Relaxed structures from a DFT study of these cases:
- bulk monoclinic (P21/c) HfO2; clamped to the polar phase's lattice in its (001) plane, twofold axis a along the polar phase's long axis
- bulk rock-salt TiN; stress-free
- a shorted capacitor of monoclinic (P21/c) HfO2 (001) between Ti-ended TiN(111) electrodes; 8 cation planes thick, clamped to the polar phase's lattice, twofold axis a along the polar phase's long axis, rock-salt TiN strained to fit the film, abrupt single-domain model

They can include metastable forms, forms that only their symmetry keeps from distorting, and reference structures, such as a clean host or a free molecule. Many lattices were held, and may come from another functional. Learned potentials proposed many of the starting structures, and made any amorphous part.

A periodic stack of film and electrode (48 Hf, 30 N, 96 O and 40 Ti atoms), relaxed in r2SCAN+rVV10 with its third lattice vector free:
214
Lattice="5.2214 0 0 0 15.0354 0 -0.2292 4.2734 30.6398" pbc="T T T"
Hf 4.962 4.351 0.039
Hf 2.583 12.278 0.058
Hf 2.762 7.344 0.182
O 1.569 14.045 0.472
O 1.631 3.972 0.605
O 1.593 8.918 0.566
O 3.838 0.92 1.016
O 3.943 5.882 1.095
O 3.815 10.813 1.124
O 1.175 11.319 1.31
O 1.24 1.334 1.42
O 1.366 6.365 1.461
O 3.906 3.387 1.659
O 3.597 13.216 1.757
O 3.659 8.238 1.932
Hf 2.409 4.817 2.34
Hf 2.37 14.813 2.261
Hf 2.387 9.81 2.351
Hf 4.987 1.979 2.723
Hf 5.042 6.974 2.727
Hf 4.932 12.004 2.696
O 1.029 3.563 3.146
O 0.949 8.619 3.126
O 0.925 13.615 3.056
O 3.913 5.446 3.712
O 3.875 10.442 3.736
O 3.869 15.469 3.66
O 1.338 10.956 3.939
O 1.325 0.903 3.958
O 1.367 5.912 3.992
O 4.218 2.779 4.519
O 4.24 12.776 4.541
O 4.34 7.72 4.644
Hf 0.23 4.398 4.939
Hf 0.227 9.41 4.945
Hf 0.214 14.41 4.906
Hf 2.805 1.545 5.33
Hf 2.839 6.566 5.366
Hf 2.812 11.564 5.352
O 1.67 3.201 5.699
O 1.746 8.26 5.67
O 1.684 13.241 5.659
O 3.95 5.015 6.333
O 3.946 10.026 6.348
O 3.94 15.043 6.297
O 1.246 15.543 6.55
O 1.249 5.525 6.568
O 1.247 10.543 6.561
O 3.492 2.293 7.22
O 3.487 12.32 7.231
O 3.444 7.273 7.306
Hf 2.38 3.985 7.542
Hf 2.371 14.008 7.529
Hf 2.377 8.996 7.559
Hf 4.992 1.135 7.946
Hf 5.001 6.147 7.973
Hf 4.987 11.154 7.968
O 0.861 2.835 8.249
O 0.82 7.875 8.239
O 0.859 12.856 8.248
O 3.867 4.607 8.94
O 3.863 14.627 8.926
O 3.864 9.608 8.965
O 1.356 5.123 9.158
O 1.345 10.139 9.168
O 1.344 15.141 9.154
O 4.351 1.869 9.85
O 4.417 6.846 9.934
O 4.343 11.896 9.863
Hf 0.212 3.579 10.133
Hf 0.213 13.6 10.14
Hf 0.22 8.592 10.166
Hf 2.822 5.749 10.567
Hf 2.822 10.745 10.579
Hf 2.827 15.759 10.553
O 1.741 2.432 10.834
O 1.813 7.495 10.809
O 1.732 12.453 10.856
O 3.96 4.208 11.529
O 3.951 14.216 11.544
O 3.953 9.201 11.577
O 1.248 4.718 11.742
O 1.246 9.735 11.78
O 1.251 14.734 11.764
O 3.493 16.514 12.434
O 3.475 11.498 12.463
O 3.371 6.422 12.551
Hf 2.4 3.179 12.72
Hf 2.377 8.186 12.773
Hf 2.376 13.192 12.754
Hf 5.009 5.352 13.147
Hf 4.971 10.325 13.192
Hf 4.983 15.353 13.162
O 0.745 7.129 13.359
O 0.92 1.979 13.48
O 0.876 12.026 13.503
O 3.876 3.807 14.1
O 3.848 8.795 14.19
O 3.855 13.828 14.153
O 1.355 4.298 14.316
O 1.333 9.344 14.399
O 1.331 14.329 14.38
O 4.248 11.116 15.041
O 4.272 16.143 15.02
O 4.507 6.008 15.139
Hf 0.233 2.765 15.323
Hf 0.172 12.769 15.348
Hf 0.246 7.778 15.378
Hf 2.836 4.99 15.687
O 1.882 6.73 15.848
Hf 2.804 9.91 15.829
Hf 2.793 14.987 15.787
O 1.568 11.536 16.235
O 1.6 16.591 16.262
O 4.016 3.435 16.652
O 3.829 13.409 16.736
O 3.964 8.371 16.777
O 1.327 3.95 16.902
O 1.172 13.896 16.935
O 1.302 8.9 17.047
O 3.589 10.779 17.645
O 3.621 15.813 17.634
O 3.32 5.591 17.678
Hf 2.551 2.545 17.92
Hf 2.46 7.37 18.049
Hf 2.315 12.365 18.01
Hf -0.118 4.758 18.162
Hf 4.939 9.472 18.314
Hf 4.903 14.418 18.316
O 0.66 6.55 18.437
O 4 3.295 19.325
O 1.295 11.11 19.292
O 3.981 12.819 19.309
O 1.472 13.936 19.429
O 1.48 16.802 19.44
Ti 0.654 6.547 20.563
Ti 0.588 3.397 20.687
Ti 3.242 4.935 20.676
Ti 3.298 8.099 20.777
Ti 3.245 11.085 20.786
Ti 0.606 12.548 20.765
Ti 3.227 14.04 20.843
Ti 0.687 15.493 20.833
Ti 3.218 17 20.8
Ti 0.703 9.646 20.875
N 1.492 5.03 21.802
N 4.144 6.535 21.791
N 4.104 3.525 21.915
N 1.527 8.045 21.875
N 4.15 9.587 21.945
N 1.538 11.109 21.989
N 4.101 12.553 21.983
N 1.5 14.028 22.027
N 4.116 15.535 21.972
N 1.513 17.045 21.98
Ti 5.003 5.071 23.015
Ti 2.393 6.55 23.046
Ti 2.369 3.556 23.078
Ti 5.025 8.041 23.07
Ti 2.413 9.542 23.135
Ti 4.979 17.076 23.114
Ti 4.999 11.044 23.166
Ti 2.367 12.539 23.191
Ti 4.978 14.053 23.165
Ti 2.372 15.573 23.182
N 0.64 3.547 24.294
N 3.258 5.059 24.285
N 0.656 6.543 24.302
N 3.271 8.027 24.336
N 3.248 17.066 24.334
N 0.661 9.532 24.363
N 3.255 11.04 24.381
N 0.624 12.554 24.387
N 3.242 14.056 24.401
N 0.635 15.552 24.367
Ti 4.111 3.569 25.505
Ti 1.512 5.044 25.556
Ti 4.152 6.55 25.587
Ti 1.511 8.019 25.628
Ti 4.118 9.538 25.616
Ti 1.511 11.066 25.634
Ti 4.134 12.54 25.628
Ti 4.133 15.545 25.617
Ti 1.508 17.06 25.585
Ti 1.48 14.035 25.663
N 4.995 5.052 26.744
N 4.998 17.063 26.724
N 2.401 18.575 26.728
N 2.393 6.536 26.775
N 5.012 8.011 26.832
N 2.418 9.517 26.831
N 5.006 11.047 26.798
N 4.958 14.07 26.802
N 2.371 15.56 26.814
N 2.349 12.57 26.856
Ti 3.31 17.133 27.844
Ti 0.629 18.533 27.783
Ti 3.277 5.006 27.853
Ti 0.641 9.573 27.881
Ti 3.279 11.055 27.902
Ti 0.564 12.56 27.94
Ti 0.706 6.47 28.021
Ti 3.322 7.991 28.005
Ti 3.253 14.084 27.954
Ti 0.61 15.566 28.012
O 1.566 17.134 28.927
O 4.163 9.703 29.104
O 4.113 18.5 29.138
O 1.553 11.026 29.152
O 3.939 15.714 29.269
O 3.982 12.645 29.533
Hf -0.041 4.634 30.427
Hf 2.404 6.638 30.542
Hf -0.136 14.29 30.463

A periodic stack of film and electrode (48 Hf, 30 N, 96 O and 40 Ti atoms), relaxed in r2SCAN+rVV10 with its third lattice vector free:
214
Lattice="5.2214 0 0 0 15.0354 0 0.6372 -1.4006 30.0215" pbc="T T T"
Hf 2.617 7.749 0.023
Hf 0.01 5.09 0.051
O 3.484 1.077 0.677
O 3.5 11.051 0.698
O 0.88 11.722 0.66
O 0.852 1.744 0.808
O 3.505 6.113 0.766
O 0.897 6.7 0.783
O 1.506 14.151 1.044
O 4.124 3.718 1.136
O 1.517 9.118 1.112
O 4.129 13.709 1.052
O 1.539 4.082 1.209
O 4.143 8.708 1.222
Hf 2.872 0.083 2.412
Hf 0.273 12.752 2.399
Hf 0.279 2.748 2.503
Hf 2.895 5.077 2.488
Hf 0.285 7.74 2.502
Hf 2.909 10.083 2.472
O 2.023 11.783 3.128
O 4.609 1.055 3.165
O 2.017 1.742 3.213
O 4.651 6.054 3.212
O 2.047 6.775 3.206
O 4.637 11.081 3.168
O 3.922 13.736 3.637
O 1.308 14.127 3.637
O 3.936 3.709 3.723
O 1.335 4.118 3.743
O 3.948 8.721 3.735
O 1.338 9.132 3.697
Hf 5.157 0.067 4.946
Hf 2.549 12.769 4.937
Hf 2.543 2.742 5.005
Hf 5.16 5.072 5.017
Hf 2.556 7.753 5.006
Hf 5.16 10.089 4.985
O 3.401 11.065 5.649
O 0.801 11.797 5.642
O 3.414 1.042 5.669
O 0.79 1.766 5.681
O 3.409 6.052 5.704
O 0.795 6.781 5.686
O 4.106 8.72 6.245
O 1.489 9.13 6.232
O 4.106 13.726 6.188
O 1.499 14.143 6.188
O 4.099 3.7 6.26
O 1.489 4.116 6.267
Hf 2.889 0.068 7.476
Hf 0.287 2.745 7.52
Hf 2.897 5.068 7.529
Hf 0.278 7.751 7.511
Hf 2.892 10.088 7.49
Hf 0.281 12.773 7.464
O 2.037 11.801 8.149
O 4.647 1.035 8.168
O 2.04 1.773 8.193
O 4.649 6.044 8.21
O 2.042 6.784 8.184
O 4.652 11.06 8.155
O 3.949 13.727 8.72
O 1.335 14.142 8.718
O 3.957 3.698 8.789
O 1.345 4.118 8.794
O 3.949 8.715 8.752
O 1.342 9.129 8.751
Hf 5.161 0.066 9.99
Hf 2.543 2.758 10.05
Hf 2.547 7.754 10.016
Hf 5.153 10.082 9.999
Hf 2.547 12.768 9.979
Hf 5.152 5.06 10.056
O 0.781 11.803 10.643
O 3.398 1.025 10.662
O 0.784 1.774 10.711
O 3.395 6.046 10.731
O 0.782 6.794 10.673
O 3.391 11.054 10.663
O 4.097 13.725 11.241
O 1.483 14.136 11.232
O 4.093 3.692 11.32
O 1.485 4.126 11.327
O 4.087 8.717 11.26
O 1.481 9.13 11.27
Hf 2.881 0.058 12.481
Hf 0.267 7.752 12.504
Hf 2.894 10.086 12.515
Hf 0.276 12.744 12.481
Hf 0.304 2.738 12.573
Hf 2.911 5.087 12.592
O 4.665 11.028 13.143
O 2.044 11.809 13.128
O 4.638 1.003 13.193
O 2.091 1.789 13.176
O 4.705 6.016 13.194
O 2.017 6.813 13.207
O 4.009 3.665 13.841
O 3.946 8.693 13.784
O 1.312 9.135 13.803
O 3.927 13.7 13.766
O 1.336 14.125 13.751
O 1.391 4.139 13.862
Hf 5.115 -0.05 14.989
Hf 2.483 7.854 15.037
Hf 2.507 12.722 15.014
Hf 2.548 2.754 15.081
Hf 5.129 5.049 15.105
Hf 5.094 10.08 15.059
O 0.885 1.643 15.512
O 3.412 6.1 15.466
O 3.323 10.993 15.57
O 0.749 11.8 15.637
O 3.662 1.234 15.972
O 1.026 6.555 16.042
O 3.98 8.681 16.329
O 3.977 13.733 16.329
O 1.4 14.139 16.297
O 3.931 3.821 16.368
O 1.309 3.932 16.398
O 1.319 9.109 16.385
Hf 5.206 2.402 17.257
Hf 2.54 5.371 17.284
Hf 5.479 12.778 17.535
Hf 2.772 -0.039 17.626
Hf 2.859 9.981 17.644
Hf 5.343 7.786 17.668
O 4.279 6.123 17.931
O 1.63 1.543 18.084
O 4.174 11.417 18.103
O 1.581 11.465 18.44
O 4.216 1.232 18.6
O 2.994 4.148 18.881
Ti 4.087 5.854 19.918
Ti 4.069 -0.236 20.144
Ti 1.386 1.232 20.055
Ti 4.016 2.796 20.087
Ti 1.463 4.279 20.124
Ti 1.419 10.311 20.131
Ti 4.008 11.828 20.052
Ti 1.466 13.299 20.098
Ti 1.456 7.342 20.163
Ti 4.027 8.808 20.17
N 4.926 1.292 21.244
N 2.275 2.756 21.189
N 4.881 4.303 21.179
N 2.326 5.791 21.205
N 4.899 10.32 21.216
N 2.318 11.786 21.246
N 2.31 -0.219 21.258
N 4.933 7.297 21.267
N 2.296 8.835 21.278
N 4.924 13.287 21.251
Ti 0.561 -0.237 22.424
Ti 3.158 1.302 22.426
Ti 0.582 2.772 22.414
Ti 3.169 4.298 22.393
Ti 0.54 5.81 22.408
Ti 3.187 7.289 22.418
Ti 0.564 11.809 22.431
Ti 3.168 13.306 22.429
Ti 0.561 8.811 22.47
Ti 3.183 10.313 22.459
N 1.432 4.292 23.636
N 4.053 5.801 23.645
N 4.04 -0.236 23.667
N 1.422 1.268 23.66
N 4.031 2.776 23.65
N 1.44 7.309 23.663
N 4.04 8.807 23.7
N 1.432 10.307 23.7
N 4.05 11.81 23.687
N 1.437 13.3 23.678
Ti 2.307 -0.229 24.913
Ti 4.92 1.265 24.896
Ti 2.268 2.783 24.89
Ti 4.905 4.271 24.862
Ti 2.3 5.796 24.883
Ti 4.934 7.307 24.911
Ti 2.301 11.804 24.944
Ti 4.916 13.308 24.938
Ti 2.315 8.805 24.954
Ti 4.924 10.311 24.953
N 3.199 4.296 26.041
N 5.764 -0.23 26.099
N 3.132 1.271 26.109
N 5.757 2.783 26.069
N 0.59 5.782 26.055
N 3.165 7.303 26.126
N 0.559 8.811 26.133
N 3.159 10.299 26.144
N 3.2 13.289 26.132
N 0.599 11.813 26.168
Ti 1.459 4.299 27.134
Ti 1.304 1.267 27.244
Ti 4.033 2.78 27.167
Ti 4.093 5.799 27.152
Ti 4.081 11.773 27.232
Ti 1.477 13.363 27.23
Ti 3.992 -0.236 27.255
Ti 1.384 7.288 27.266
Ti 4.064 8.808 27.292
Ti 1.441 10.304 27.289
O 4.987 4.264 28.338
O 2.38 5.706 28.333
O 2.282 -0.109 28.498
O 4.735 1.367 28.519
O 2.131 2.759 28.595
O 4.748 7.215 28.62
Hf 3.133 1.27 29.936
Hf 5.83 -1.279 29.989
Hf 5.805 8.696 29.972
Hf 3.222 11.273 29.979
